Relaxed structures from a DFT study of B on Si's site next to In on Si's site in Si (Fd-3m)

They can include metastable forms, forms that only their symmetry keeps from distorting, and reference structures, such as a clean host or a free molecule. Many lattices were held, and may come from another functional. Learned potentials proposed many of the starting structures, and made any amorphous part.

A supercell with the defect (1 B, 1 In and 214 Si atoms), relaxed in r2SCAN:
216
Lattice="16.3327 0 0 0 0 16.3327 0 -16.3327 0" pbc="T T T"
Si 0.68 -15.652 0.68
Si 6.12 -15.651 0.675
Si 11.573 -15.655 0.676
Si 3.404 -12.928 0.68
Si 8.849 -12.933 0.678
Si 14.295 -12.936 0.677
Si 0.682 -10.215 0.674
Si 6.125 -10.207 0.681
Si 11.573 -10.211 0.678
Si 3.401 -7.485 0.686
Si 8.847 -7.486 0.68
Si 14.291 -7.481 0.672
Si 0.677 -4.761 0.68
Si 6.124 -4.762 0.686
Si 11.567 -4.764 0.678
Si 3.401 -2.039 0.682
Si 8.853 -2.039 0.674
Si 14.289 -2.041 0.679
Si 4.765 -14.288 2.04
Si 10.212 -14.292 2.042
Si 15.653 -14.291 2.044
Si 2.041 -11.558 2.036
Si 7.486 -11.568 2.041
Si 12.931 -11.572 2.042
Si 15.646 -8.851 2.037
Si 4.762 -8.843 2.046
Si 10.207 -8.848 2.041
Si 2.037 -6.12 2.046
Si 7.482 -6.124 2.045
Si 12.927 -6.126 2.038
Si 4.761 -3.397 2.047
Si 10.197 -3.403 2.032
Si 15.65 -3.4 2.043
Si 2.041 -0.677 2.045
Si 7.493 -0.677 2.034
Si 12.93 -0.68 2.042
Si 8.853 -15.651 3.408
Si 14.293 -15.655 3.408
Si 3.402 -15.646 3.403
Si 0.68 -12.912 3.388
Si 6.124 -12.927 3.403
Si 11.573 -12.935 3.406
Si 3.4 -10.201 3.406
Si 8.846 -10.207 3.403
Si 14.292 -10.217 3.41
Si 0.677 -7.487 3.401
Si 6.12 -7.481 3.407
Si 11.568 -7.487 3.402
Si 3.394 -4.754 3.412
Si 8.842 -4.762 3.403
Si 14.285 -4.761 3.4
Si 0.674 -2.036 3.405
Si 6.131 -2.035 3.396
Si 11.547 -2.039 3.385
Si 2.039 -14.261 4.739
Si 12.893 -3.399 4.735
Si 7.487 -14.288 4.762
Si 12.934 -14.294 4.773
Si 4.763 -11.562 4.764
Si 10.209 -11.569 4.763
Si 15.651 -11.581 4.779
Si 2.036 -8.84 4.77
Si 7.482 -8.843 4.765
Si 12.928 -8.848 4.764
Si 4.755 -6.116 4.772
Si 10.201 -6.125 4.762
Si 15.644 -6.121 4.765
Si 2.03 -3.387 4.78
Si 7.481 -3.397 4.766
Si 4.77 -0.677 4.758
Si 10.218 -0.678 4.776
Si 15.652 -0.679 4.776
Si 0.693 -15.613 6.097
Si 6.125 -15.646 6.125
Si 3.404 -12.924 6.123
Si 8.847 -12.928 6.124
Si 0.678 -10.208 6.129
Si 6.122 -10.201 6.127
Si 11.569 -10.21 6.125
Si 3.392 -7.473 6.135
Si 8.842 -7.485 6.126
Si 14.286 -7.484 6.129
Si 6.116 -4.754 6.133
Si 11.562 -4.767 6.122
Si 0.663 -4.749 6.135
Si 14.245 -2.051 6.09
Si 3.402 -2.019 6.125
Si 8.845 -2.039 6.127
Si 11.593 -15.657 6.151
Si 14.298 -12.959 6.154
Si 15.524 -3.438 7.445
Si 2.088 -0.572 7.44
Si 4.788 -14.261 7.489
Si 10.208 -14.292 7.484
Si 15.65 -14.335 7.532
Si 2.042 -11.567 7.486
Si 7.492 -11.558 7.486
Si 12.934 -11.571 7.485
Si 10.2 -8.853 7.487
Si 4.757 -8.84 7.491
Si 15.65 -8.844 7.488
Si 2.026 -6.104 7.502
Si 7.481 -6.12 7.491
Si 12.897 -6.147 7.491
Si 4.747 -3.387 7.497
Si 10.204 -3.403 7.485
Si 7.483 -0.677 7.486
Si 12.965 -0.678 7.531
Si 8.847 -15.652 8.848
Si 3.431 -15.613 8.834
Si 0.685 -12.938 8.843
Si 6.139 -12.912 8.847
Si 11.586 -12.948 8.839
Si 3.398 -10.208 8.85
Si 8.853 -10.215 8.846
Si 14.292 -10.209 8.848
Si 11.551 -7.501 8.849
Si 14.249 -4.788 8.842
Si 11.573 -2.047 8.844
Si 0.673 -7.481 8.854
Si 6.126 -7.487 8.851
Si 8.847 -4.761 8.85
Si 3.392 -4.749 8.865
Si 6.123 -2.036 8.853
Si 14.427 -15.794 8.978
In 0.56 -1.91 8.968
Si 1.995 -14.335 10.21
Si 7.483 -14.291 10.207
Si 12.954 -14.319 10.201
Si 4.749 -11.581 10.209
Si 10.22 -11.58 10.21
Si 15.658 -11.572 10.203
Si 7.491 -8.851 10.214
Si 2.039 -8.844 10.21
Si 12.932 -8.845 10.207
Si 4.762 -6.121 10.216
Si 10.221 -6.11 10.21
Si 15.651 -6.11 10.209
Si 7.484 -3.4 10.21
Si 12.967 -3.353 10.216
Si 4.751 -0.679 10.208
Si 10.208 -0.683 10.204
Si 2.082 -3.438 10.336
B 15.44 -0.484 10.42
Si 0.55 -15.794 11.433
Si 14.413 -1.899 11.447
Si 6.12 -15.655 11.567
Si 11.582 -15.661 11.562
Si 3.374 -12.959 11.562
Si 8.851 -12.936 11.565
Si 14.303 -12.947 11.557
Si 0.679 -10.209 11.568
Si 6.117 -10.216 11.568
Si 11.576 -10.213 11.565
Si 3.398 -7.484 11.574
Si 8.856 -7.481 11.569
Si 14.293 -7.479 11.567
Si 0.686 -4.788 11.611
Si 6.127 -4.761 11.576
Si 11.594 -4.736 11.565
Si 3.437 -2.051 11.615
Si 8.848 -2.041 11.571
Si 4.754 -14.294 12.926
Si 10.211 -14.294 12.927
Si 15.659 -14.319 12.906
Si 2.042 -11.571 12.926
Si 7.485 -11.572 12.929
Si 12.935 -11.576 12.926
Si 4.763 -8.848 12.932
Si 10.213 -8.848 12.929
Si 15.653 -8.845 12.928
Si 7.489 -6.126 12.933
Si 12.934 -6.115 12.926
Si 10.21 -3.403 12.93
Si 15.644 -3.353 12.893
Si 1.997 -0.678 12.895
Si 7.485 -0.68 12.93
Si 12.945 -0.689 12.915
Si 2.037 -6.147 12.963
Si 4.793 -3.399 12.967
Si 3.377 -15.657 14.268
Si 8.851 -15.655 14.287
Si 14.298 -15.661 14.278
Si 0.689 -12.948 14.274
Si 6.122 -12.935 14.287
Si 11.576 -12.937 14.284
Si 3.402 -10.21 14.291
Si 8.849 -10.211 14.287
Si 14.295 -10.213 14.284
Si 0.678 -7.501 14.309
Si 6.125 -7.487 14.292
Si 11.574 -7.484 14.286
Si 3.405 -4.767 14.298
Si 8.849 -4.764 14.293
Si 14.295 -4.736 14.266
Si 0.684 -2.047 14.287
Si 6.142 -2.039 14.313
Si 11.58 -2.046 14.28
Si 7.486 -14.292 15.648
Si 12.933 -14.294 15.649
Si 15.65 -11.58 15.64
Si 12.931 -8.848 15.647
Si 15.65 -6.11 15.64
Si 4.751 -0.678 15.643
Si 10.217 -0.68 15.643
Si 2.043 -14.292 15.652
Si 4.765 -11.569 15.651
Si 10.21 -11.571 15.65
Si 2.041 -8.853 15.66
Si 7.487 -8.848 15.653
Si 4.765 -6.125 15.659
Si 10.209 -6.127 15.651
Si 2.043 -3.403 15.656
Si 7.495 -3.403 15.663
Si 12.93 -3.403 15.65
Si 15.656 -0.683 15.652
